Relaxed structures: Pnma Ni2Si(101) on Pnma SrHfO3(001)

3 cells of Ni2Si(101) on 2 of SrHfO3(001), with [10-1] along [010]; the film is strained by +4.2% and −4.7% in the plane and +1.0% along its normal. The learned potential PET-MAD placed the film on the substrate, for up to three pairs of terminations. DFT then relaxed up to 6 Å on each side of the interface, with the rest of the substrate held and the rest of the film rigid, and the same atoms of each slab alone.

The interface (28 Hf, 72 Ni, 84 O, 36 Si and 28 Sr atoms), relaxed in r2SCAN+rVV10:
248
Lattice="0 8.1463 0 -11.558 0 0 0 0 44.8" pbc="T T F"
O -9.655 0.051 6.642
O -3.876 0.051 6.642
O -9.656 4.026 6.642
O -3.877 4.026 6.642
O -5.981 6.112 7.172
O -0.202 6.112 7.172
Sr -8.54 6.114 7.348
Sr -2.761 6.114 7.348
Sr -8.521 2.041 7.504
Sr -2.742 2.041 7.504
O -5.953 2.039 7.591
O -0.174 2.039 7.591
Hf -11.323 4.12 7.603
Hf -5.544 4.12 7.603
Hf -11.323 8.103 7.602
Hf -5.544 8.103 7.602
O -7.443 4.258 8.759
O -1.664 4.258 8.759
O -7.442 7.964 8.759
O -1.663 7.964 8.759
O -10.432 4.311 9.331
O -4.653 4.311 9.331
O -10.432 7.907 9.329
O -4.653 7.907 9.329
O -8.818 2.038 10.032
O -3.039 2.038 10.032
Hf -8.637 0.008 10.405
Hf -2.858 0.008 10.405
Hf -8.637 4.067 10.405
Hf -2.858 4.067 10.405
Sr -11.411 2.038 10.463
Sr -5.631 2.038 10.463
Sr -5.95 6.111 10.45
Sr -0.171 6.111 10.45
O -8.573 6.111 10.794
O -2.794 6.111 10.794
O -7.042 0.291 11.693
O -1.263 0.291 11.693
O -7.042 3.782 11.693
O -1.263 3.782 11.693
O -9.931 0.291 12.057
O -4.152 0.291 12.057
O -9.931 3.782 12.057
O -4.152 3.782 12.057
O -11.479 6.11 12.923
O -5.7 6.11 12.923
Hf -5.779 0 13.315
Hf 0 0 13.315
Sr -8.527 2.037 13.286
Sr -2.748 2.037 13.286
Hf -5.779 4.073 13.315
Hf 0 4.073 13.315
Sr -8.81 6.11 13.345
Sr -3.031 6.11 13.345
O -5.858 2.037 13.708
O -0.079 2.037 13.708
O -7.406 4.364 14.574
O -1.627 4.364 14.574
O -7.406 7.855 14.574
O -1.627 7.855 14.574
O -10.295 4.364 14.938
O -4.516 4.364 14.938
O -10.295 7.855 14.938
O -4.516 7.855 14.938
O -8.748 2.037 15.803
O -2.969 2.037 15.803
Hf -8.668 0 16.196
Hf -2.889 0 16.196
Sr -11.417 2.037 16.226
Sr -5.638 2.037 16.226
Hf -8.668 4.073 16.196
Hf -2.889 4.073 16.196
Sr -5.92 6.11 16.166
Sr -0.141 6.11 16.166
O -8.589 6.11 16.589
O -2.81 6.11 16.589
O -7.042 0.291 17.455
O -1.263 0.291 17.455
O -7.042 3.782 17.455
O -1.263 3.782 17.455
O -9.931 0.291 17.818
O -4.152 0.291 17.818
O -9.931 3.782 17.818
O -4.152 3.782 17.818
O -11.479 6.11 18.684
O -5.7 6.11 18.684
Sr -8.527 2.037 19.047
Sr -2.748 2.037 19.047
Hf -5.779 0 19.077
Hf 0 0 19.077
Hf -5.779 4.073 19.077
Hf 0 4.073 19.077
Sr -8.81 6.11 19.107
Sr -3.031 6.11 19.107
O -5.858 2.037 19.47
O -0.079 2.037 19.47
O -7.406 4.364 20.335
O -1.627 4.364 20.335
O -7.406 7.855 20.335
O -1.627 7.855 20.335
O -4.513 4.343 20.714
O -10.293 4.367 20.698
O -10.29 7.854 20.688
O -4.517 7.886 20.714
O -8.817 2.032 21.733
O -3.014 2.038 21.681
Hf -8.67 4.116 21.929
Hf -8.68 8.09 21.944
Sr -11.467 2.002 22.018
Sr -5.651 2.002 22.001
Hf -2.877 4.087 21.965
Sr -5.89 6.128 21.961
Sr -0.124 6.137 21.97
Hf -2.88 8.132 21.983
O -8.482 6.104 22.248
O -2.73 6.108 22.238
O -6.987 3.842 23.131
O -7.007 0.202 23.174
O -1.213 0.243 23.197
O -1.188 3.838 23.175
O -9.895 8.102 23.627
O -4.086 0.01 23.682
O -9.829 4.112 23.652
O -4.082 4.066 23.693
Sr -8.563 1.958 24.494
O -5.931 6.111 24.488
O -0.187 6.115 24.499
O -5.662 2.037 24.655
Sr -2.817 6.104 24.721
O -11.222 2.032 24.76
Hf -11.505 4.094 24.788
Hf -5.848 4.07 24.771
Sr -8.639 6.182 24.821
Hf -5.846 0.02 24.87
Hf -0.048 0.006 24.914
Sr -2.983 2.003 24.896
O -7.583 0.139 25.926
O -1.812 0.139 25.929
O -1.738 3.915 25.945
O -7.69 3.97 25.901
Ni -10.602 2.13 26.805
Si -8.649 3.301 27.216
Si -4.793 3.126 27.436
Si -0.964 3.242 27.352
Ni -6.534 4.824 27.45
Ni -2.778 7.358 27.417
Ni -3.021 4.838 27.477
Ni -6.811 7.338 27.453
Ni -8.498 0.985 27.558
Ni -1.072 0.952 27.613
Ni -10.576 4.616 27.595
Ni -10.57 7.417 27.555
Si -4.783 6.371 27.708
Ni -4.787 0.874 27.764
Si -0.862 6.154 27.913
Si -8.732 6.147 27.983
Ni -6.752 2.64 28.476
Ni -2.864 2.628 28.5
Si -10.55 1.05 28.888
Ni -8.58 4.327 29.242
Si -6.742 0.588 29.27
Si -2.845 0.562 29.281
Ni -1.008 4.377 29.274
Ni -4.796 4.512 29.257
Ni -6.772 6.054 29.589
Ni -2.823 6.077 29.581
Ni -8.801 7.722 29.624
Ni -0.77 7.7 29.633
Ni -10.559 5.883 29.711
Ni -4.804 7.628 29.719
Ni -0.864 1.975 29.931
Ni -8.7 1.97 29.951
Ni -4.81 2.009 30.021
Si -10.57 3.593 30.076
Si -6.686 3.814 30.383
Si -2.908 3.836 30.392
Si -8.654 6.018 31.102
Si -0.932 6.018 31.113
Si -4.793 5.983 31.151
Ni -10.568 7.679 31.385
Ni -6.77 7.718 31.369
Ni -2.82 7.713 31.377
Ni -10.572 2.047 31.715
Ni -2.863 2.031 31.735
Ni -8.669 3.763 31.693
Ni -0.92 3.758 31.697
Ni -6.723 2.032 31.753
Ni -4.795 3.77 31.75
Si -4.793 0.744 31.946
Si -8.666 0.762 31.941
Si -0.92 0.763 31.933
Ni -6.742 5.396 32.245
Ni -10.571 5.372 32.271
Ni -2.848 5.396 32.253
Ni -8.647 6.998 33.206
Ni -4.794 6.998 33.206
Ni -0.941 6.998 33.206
Si -10.571 3.473 33.526
Si -6.718 3.473 33.526
Si -2.866 3.473 33.526
Ni -10.573 0.458 33.701
Ni -6.72 0.458 33.701
Ni -2.868 0.458 33.701
Ni -8.645 2.218 33.717
Ni -4.792 2.218 33.717
Ni -0.939 2.218 33.717
Ni -8.646 4.674 34.015
Ni -4.794 4.674 34.015
Ni -0.941 4.674 34.015
Si -10.573 6.371 34.327
Si -6.72 6.371 34.327
Si -2.867 6.371 34.327
Si -8.645 0.459 35.127
Si -4.792 0.459 35.127
Si -0.94 0.459 35.127
Ni -10.572 2.149 35.45
Ni -6.719 2.149 35.45
Ni -2.867 2.149 35.45
Ni -8.645 6.37 35.732
Ni -4.792 6.37 35.732
Ni -0.94 6.37 35.732
Ni -10.571 4.689 35.8
Ni -6.719 4.689 35.8
Ni -2.866 4.689 35.8
Si -8.645 3.432 36.041
Si -4.792 3.432 36.041
Si -0.939 3.432 36.041
Ni -10.572 7.905 36.218
Ni -6.719 7.905 36.218
Ni -2.867 7.905 36.218
Ni -8.648 1.518 37.192
Ni -4.795 1.518 37.192
Ni -0.942 1.518 37.192
Ni -10.573 3.145 37.686
Ni -6.721 3.145 37.686
Ni -2.868 3.145 37.686
Ni -8.645 4.893 37.714
Ni -4.792 4.893 37.714
Ni -0.94 4.893 37.714
Si -10.571 6.08 37.736
Si -6.719 6.08 37.736
Si -2.866 6.08 37.736
Ni -8.646 7.422 37.953
Ni -4.794 7.422 37.953
Ni -0.941 7.422 37.953
Si -10.573 0.864 38.219
Si -6.721 0.864 38.219
Si -2.868 0.864 38.219

The strained slab of Pnma Ni2Si(101) alone (72 Ni and 36 Si atoms), relaxed in r2SCAN+rVV10:
108
Lattice="0 8.1463 0 -11.558 0 0 0 0 24" pbc="T T F"
Si -8.651 3.318 6.502
Si -4.799 3.319 6.502
Si -0.946 3.318 6.502
Ni -10.578 4.87 6.706
Ni -6.725 4.87 6.706
Ni -2.872 4.87 6.706
Si -8.652 6.183 6.826
Si -4.799 6.183 6.826
Si -0.946 6.184 6.827
Ni -10.578 7.354 6.94
Ni -6.725 7.353 6.939
Ni -2.873 7.353 6.939
Ni -8.651 1.075 7.008
Ni -4.799 1.075 7.008
Ni -0.946 1.075 7.008
Ni -10.578 2.687 7.562
Ni -6.725 2.687 7.563
Ni -2.873 2.687 7.562
Si -10.577 0.703 8.534
Si -6.725 0.703 8.533
Si -2.873 0.703 8.534
Ni -8.651 4.419 8.489
Ni -4.799 4.419 8.489
Ni -0.946 4.419 8.488
Ni -8.651 7.551 8.774
Ni -4.799 7.551 8.774
Ni -0.946 7.551 8.775
Ni -10.578 5.91 8.971
Ni -6.725 5.91 8.971
Ni -2.872 5.91 8.971
Ni -8.651 1.982 9.284
Ni -4.799 1.982 9.285
Ni -0.946 1.982 9.284
Si -10.578 3.707 9.585
Si -6.725 3.707 9.585
Si -2.872 3.707 9.585
Si -8.651 6.017 10.394
Si -4.799 6.017 10.394
Si -0.946 6.017 10.394
Ni -10.577 7.732 10.582
Ni -6.725 7.732 10.582
Ni -2.873 7.732 10.582
Ni -10.577 2.021 11.035
Ni -6.725 2.021 11.036
Ni -2.872 2.021 11.036
Ni -8.651 3.777 10.992
Ni -4.798 3.777 10.992
Ni -0.946 3.777 10.992
Si -8.651 0.743 11.231
Si -4.798 0.744 11.231
Si -0.946 0.743 11.231
Ni -10.578 5.391 11.535
Ni -6.725 5.391 11.535
Ni -2.872 5.391 11.535
Ni -8.651 6.99 12.481
Ni -4.799 6.99 12.481
Ni -0.946 6.99 12.481
Si -10.576 3.466 12.801
Si -6.723 3.466 12.801
Si -2.87 3.466 12.801
Ni -10.578 0.45 12.976
Ni -6.725 0.45 12.976
Ni -2.872 0.45 12.976
Ni -8.649 2.211 12.992
Ni -4.797 2.211 12.992
Ni -0.944 2.211 12.992
Ni -8.651 4.667 13.29
Ni -4.799 4.667 13.29
Ni -0.946 4.667 13.29
Si -10.577 6.364 13.602
Si -6.725 6.364 13.602
Si -2.872 6.364 13.602
Si -8.65 0.452 14.402
Si -4.797 0.452 14.402
Si -0.944 0.452 14.402
Ni -10.577 2.142 14.725
Ni -6.724 2.142 14.725
Ni -2.871 2.142 14.725
Ni -8.65 6.362 15.007
Ni -4.797 6.362 15.007
Ni -0.944 6.362 15.007
Ni -10.576 4.682 15.075
Ni -6.723 4.682 15.075
Ni -2.871 4.682 15.075
Si -8.649 3.425 15.316
Si -4.797 3.425 15.316
Si -0.944 3.425 15.316
Ni -10.577 7.898 15.493
Ni -6.724 7.898 15.493
Ni -2.872 7.898 15.493
Ni -8.652 1.51 16.467
Ni -4.8 1.51 16.467
Ni -0.947 1.51 16.467
Ni -10.578 3.138 16.961
Ni -6.725 3.138 16.961
Ni -2.873 3.138 16.961
Ni -8.65 4.886 16.989
Ni -4.797 4.886 16.989
Ni -0.944 4.886 16.989
Si -10.576 6.073 17.011
Si -6.723 6.073 17.011
Si -2.871 6.073 17.011
Ni -8.651 7.415 17.228
Ni -4.798 7.415 17.228
Ni -0.946 7.415 17.228
Si -10.578 0.856 17.494
Si -6.725 0.856 17.494
Si -2.873 0.856 17.494

The interface (28 Hf, 72 Ni, 84 O, 36 Si and 28 Sr atoms), relaxed in r2SCAN+rVV10:
248
Lattice="0 8.1463 0 -11.558 0 0 0 0 44.8" pbc="T T F"
O -9.655 0.051 6.736
O -3.876 0.051 6.736
O -9.656 4.026 6.736
O -3.877 4.026 6.736
O -5.981 6.112 7.266
O -0.202 6.112 7.266
Sr -8.54 6.114 7.441
Sr -2.761 6.114 7.441
Sr -8.521 2.041 7.598
Sr -2.742 2.041 7.598
O -5.953 2.039 7.685
O -0.174 2.039 7.685
Hf -11.323 4.12 7.697
Hf -5.544 4.12 7.697
Hf -11.323 8.103 7.696
Hf -5.544 8.103 7.696
O -7.443 4.258 8.853
O -1.664 4.258 8.853
O -7.442 7.964 8.853
O -1.663 7.964 8.853
O -10.432 4.311 9.425
O -4.653 4.311 9.425
O -10.432 7.907 9.424
O -4.653 7.907 9.424
O -8.818 2.038 10.126
O -3.039 2.038 10.126
Hf -8.637 0.008 10.498
Hf -2.858 0.008 10.498
Hf -8.637 4.067 10.499
Hf -2.858 4.067 10.499
Sr -5.95 6.111 10.544
Sr -0.171 6.111 10.544
Sr -11.411 2.038 10.557
Sr -5.631 2.038 10.557
O -8.573 6.111 10.888
O -2.794 6.111 10.888
O -7.042 0.291 11.787
O -1.263 0.291 11.787
O -7.042 3.782 11.787
O -1.263 3.782 11.787
O -9.931 0.291 12.151
O -4.152 0.291 12.151
O -9.931 3.782 12.151
O -4.152 3.782 12.151
O -11.479 6.11 13.017
O -5.7 6.11 13.017
Hf -5.779 0 13.409
Hf 0 0 13.409
Sr -8.527 2.037 13.38
Sr -2.748 2.037 13.38
Hf -5.779 4.073 13.409
Hf 0 4.073 13.409
Sr -8.81 6.11 13.439
Sr -3.031 6.11 13.439
O -5.858 2.037 13.802
O -0.079 2.037 13.802
O -7.406 4.364 14.668
O -1.627 4.364 14.668
O -7.406 7.855 14.668
O -1.627 7.855 14.668
O -10.295 4.364 15.032
O -4.516 4.364 15.032
O -10.295 7.855 15.032
O -4.516 7.855 15.032
O -8.748 2.037 15.897
O -2.969 2.037 15.897
Hf -8.668 0 16.29
Hf -2.889 0 16.29
Sr -11.417 2.037 16.32
Sr -5.638 2.037 16.32
Hf -8.668 4.073 16.29
Hf -2.889 4.073 16.29
Sr -5.92 6.11 16.26
Sr -0.141 6.11 16.26
O -8.589 6.11 16.683
O -2.81 6.11 16.683
O -7.042 0.291 17.549
O -1.263 0.291 17.549
O -7.042 3.782 17.549
O -1.263 3.782 17.549
O -9.931 0.291 17.912
O -4.152 0.291 17.912
O -9.931 3.782 17.912
O -4.152 3.782 17.912
O -11.479 6.11 18.778
O -5.7 6.11 18.778
Sr -8.527 2.037 19.141
Sr -2.748 2.037 19.141
Hf -5.779 0 19.171
Hf 0 0 19.171
Hf -5.779 4.073 19.171
Hf 0 4.073 19.171
Sr -8.81 6.11 19.201
Sr -3.031 6.11 19.201
O -5.858 2.037 19.564
O -0.079 2.037 19.564
O -7.406 4.364 20.429
O -1.627 4.364 20.429
O -7.406 7.855 20.429
O -1.627 7.855 20.429
O -10.301 4.312 20.791
O -4.515 4.347 20.81
O -10.298 7.886 20.788
O -4.51 7.853 20.807
O -8.68 2.034 21.68
O -3.001 2.022 21.757
Hf -8.667 4.065 22.034
Sr -0.142 6.084 21.986
Hf -8.658 8.136 22.023
Sr -5.673 2.038 22.142
Sr -11.39 2.068 22.087
Hf -2.903 4.077 22.08
Sr -5.923 6.098 22.053
Hf -2.91 8.115 22.071
O -8.644 6.102 22.305
O -2.797 6.1 22.439
O -6.932 0.083 23.183
O -1.16 0.214 23.221
O -1.196 3.837 23.24
O -6.979 3.966 23.261
O -9.809 0.25 23.689
O -9.881 3.862 23.706
O -4.118 0.146 23.803
O -4.088 3.868 23.789
O -11.35 6.1 24.495
O -5.7 6.101 24.658
Hf -11.49 0.01 24.785
Sr -8.761 5.956 24.756
O -5.904 2.005 24.918
Sr -2.741 1.95 24.906
Hf -0.082 4.094 24.918
Hf -5.945 8.144 24.92
O -11.504 2.041 24.989
Hf -5.84 4.05 24.952
Sr -3.084 6.098 24.994
Sr -8.708 2.13 25.07
O -7.916 7.996 25.8
O -1.605 7.942 25.922
O -7.59 4.176 25.992
O -1.833 4.204 25.956
Si -8.563 7.766 27.381
Ni -10.619 3.324 27.477
Ni -6.763 3.279 27.507
Ni -2.81 3.34 27.453
Si -1.033 7.634 27.5
Ni -0.966 4.928 27.627
Ni -8.633 4.839 27.653
Ni -10.537 6.604 27.675
Si -4.784 7.813 27.651
Ni -4.804 4.761 27.873
Ni -10.552 0.81 28.013
Ni -6.673 6.589 27.972
Ni -2.949 6.57 28.086
Ni -6.745 0.858 28.191
Ni -2.869 0.869 28.189
Si -4.771 2.443 28.236
Si -0.936 2.412 28.334
Si -8.707 2.431 28.353
Si -10.576 4.838 29.1
Si -6.734 4.774 29.232
Si -2.877 4.732 29.26
Ni -8.67 6.447 29.482
Ni -0.906 6.416 29.539
Ni -4.829 6.428 29.65
Ni -0.932 0.745 29.837
Ni -10.589 2.503 29.846
Ni -8.656 0.775 29.876
Ni -4.809 0.824 29.894
Ni -6.734 2.57 29.863
Ni -2.865 2.554 29.862
Si -10.564 7.662 30.014
Si -6.731 7.672 30.082
Si -2.889 7.691 30.118
Ni -8.692 4.141 30.323
Ni -0.913 4.121 30.33
Ni -4.811 4.132 30.448
Ni -10.587 5.744 31.257
Ni -6.753 5.762 31.317
Ni -2.878 5.763 31.314
Si -8.676 2.247 31.605
Si -0.951 2.224 31.592
Si -4.819 2.238 31.656
Ni -10.591 0.949 31.797
Ni -6.758 0.981 31.819
Ni -2.88 0.992 31.836
Ni -8.674 7.336 31.85
Ni -0.961 7.343 31.855
Ni -4.813 7.369 31.891
Ni -10.598 3.425 32.158
Ni -6.759 3.439 32.17
Ni -2.865 3.442 32.167
Si -8.681 5.11 32.44
Si -0.946 5.114 32.437
Si -4.816 5.152 32.479
Si -10.594 7.439 33.299
Si -6.741 7.439 33.299
Si -2.889 7.439 33.299
Ni -8.669 0.947 33.593
Ni -4.816 0.947 33.593
Ni -0.963 0.947 33.593
Ni -8.668 3.43 33.934
Ni -4.815 3.43 33.934
Ni -0.962 3.43 33.934
Ni -10.594 5.161 33.875
Ni -6.742 5.161 33.875
Ni -2.889 5.161 33.875
Si -10.594 2.186 34.113
Si -6.741 2.186 34.113
Si -2.889 2.186 34.113
Ni -8.668 6.754 34.415
Ni -4.815 6.754 34.415
Ni -0.962 6.754 34.415
Ni -10.595 0.316 35.34
Ni -6.742 0.316 35.34
Ni -2.889 0.316 35.34
Si -8.667 4.869 35.75
Si -4.815 4.869 35.75
Si -0.962 4.869 35.75
Ni -8.668 1.918 35.882
Ni -4.816 1.918 35.882
Ni -0.963 1.918 35.882
Ni -10.595 3.612 35.903
Ni -6.742 3.612 35.903
Ni -2.889 3.612 35.903
Ni -10.595 6.144 36.081
Ni -6.742 6.144 36.081
Ni -2.889 6.144 36.081
Si -8.667 7.793 36.491
Si -4.815 7.793 36.491
Si -0.962 7.793 36.491
Si -10.593 2.059 37.607
Si -6.74 2.059 37.607
Si -2.888 2.059 37.607
Ni -8.668 3.574 37.714
Ni -4.816 3.574 37.714
Ni -0.963 3.574 37.714
Ni -8.668 6.043 37.876
Ni -4.815 6.043 37.876
Ni -0.963 6.043 37.876
Ni -10.592 7.781 37.858
Ni -6.74 7.781 37.858
Ni -2.887 7.781 37.858
Si -10.594 4.868 38.059
Si -6.741 4.868 38.059
Si -2.889 4.868 38.059
Ni -8.666 1.078 38.227
Ni -4.814 1.078 38.227
Ni -0.961 1.078 38.227

The strained slab of Pnma Ni2Si(101) alone (72 Ni and 36 Si atoms), relaxed in r2SCAN+rVV10:
108
Lattice="0 8.1463 0 -11.558 0 0 0 0 24" pbc="T T F"
Ni -10.665 3.166 6.614
Ni -6.812 3.166 6.614
Ni -2.959 3.165 6.614
Si -8.738 7.527 6.773
Si -4.885 7.529 6.773
Si -1.033 7.527 6.773
Ni -8.738 4.61 7.006
Ni -4.885 4.608 7.007
Ni -1.033 4.61 7.006
Ni -10.664 6.35 6.978
Ni -6.811 6.35 6.979
Ni -2.96 6.351 6.979
Ni -10.664 0.656 7.181
Ni -6.812 0.656 7.181
Ni -2.958 0.656 7.181
Si -8.738 2.206 7.242
Si -4.886 2.204 7.24
Si -1.032 2.206 7.242
Si -10.664 4.586 8.362
Si -6.812 4.586 8.362
Si -2.959 4.586 8.362
Ni -8.738 6.266 8.742
Ni -4.885 6.266 8.742
Ni -1.033 6.266 8.742
Ni -8.738 0.637 8.927
Ni -4.885 0.638 8.927
Ni -1.032 0.637 8.927
Ni -10.664 2.344 8.967
Ni -6.811 2.344 8.968
Ni -2.959 2.344 8.968
Si -10.664 7.519 9.139
Si -6.811 7.519 9.139
Si -2.959 7.519 9.139
Ni -8.738 3.964 9.558
Ni -4.885 3.965 9.558
Ni -1.032 3.964 9.558
Ni -10.664 5.628 10.444
Ni -6.812 5.628 10.444
Ni -2.959 5.628 10.444
Si -8.738 2.048 10.724
Si -4.886 2.049 10.725
Si -1.033 2.049 10.725
Ni -10.665 0.806 10.925
Ni -6.812 0.806 10.925
Ni -2.96 0.806 10.925
Ni -8.738 7.227 10.987
Ni -4.885 7.227 10.987
Ni -1.033 7.227 10.987
Ni -10.665 3.281 11.275
Ni -6.812 3.281 11.275
Ni -2.959 3.281 11.275
Si -8.738 4.997 11.59
Si -4.886 4.997 11.59
Si -1.033 4.997 11.59
Si -10.664 7.289 12.42
Si -6.811 7.289 12.42
Si -2.959 7.289 12.42
Ni -8.739 0.797 12.714
Ni -4.886 0.797 12.714
Ni -1.034 0.797 12.714
Ni -10.665 5.011 12.996
Ni -6.812 5.011 12.996
Ni -2.959 5.011 12.996
Ni -8.738 3.28 13.056
Ni -4.885 3.28 13.056
Ni -1.032 3.28 13.056
Si -10.664 2.036 13.234
Si -6.811 2.036 13.234
Si -2.959 2.036 13.234
Ni -8.738 6.604 13.536
Ni -4.885 6.604 13.536
Ni -1.033 6.604 13.536
Ni -10.665 0.166 14.461
Ni -6.812 0.166 14.461
Ni -2.959 0.166 14.461
Si -8.738 4.719 14.871
Si -4.885 4.719 14.871
Si -1.032 4.719 14.871
Ni -8.739 1.768 15.003
Ni -4.886 1.768 15.003
Ni -1.033 1.768 15.003
Ni -10.665 3.462 15.024
Ni -6.812 3.462 15.024
Ni -2.96 3.462 15.024
Ni -10.665 5.994 15.202
Ni -6.812 5.994 15.202
Ni -2.96 5.994 15.202
Si -8.738 7.643 15.612
Si -4.885 7.643 15.612
Si -1.032 7.643 15.612
Si -10.663 1.909 16.728
Si -6.81 1.909 16.728
Si -2.958 1.909 16.728
Ni -8.739 3.424 16.835
Ni -4.886 3.424 16.835
Ni -1.033 3.424 16.835
Ni -8.738 5.893 16.997
Ni -4.886 5.893 16.997
Ni -1.033 5.893 16.997
Ni -10.662 7.631 16.979
Ni -6.81 7.631 16.979
Ni -2.957 7.631 16.979
Si -10.664 4.718 17.18
Si -6.811 4.718 17.18
Si -2.959 4.718 17.18
Ni -8.737 0.928 17.348
Ni -4.884 0.928 17.348
Ni -1.031 0.928 17.348
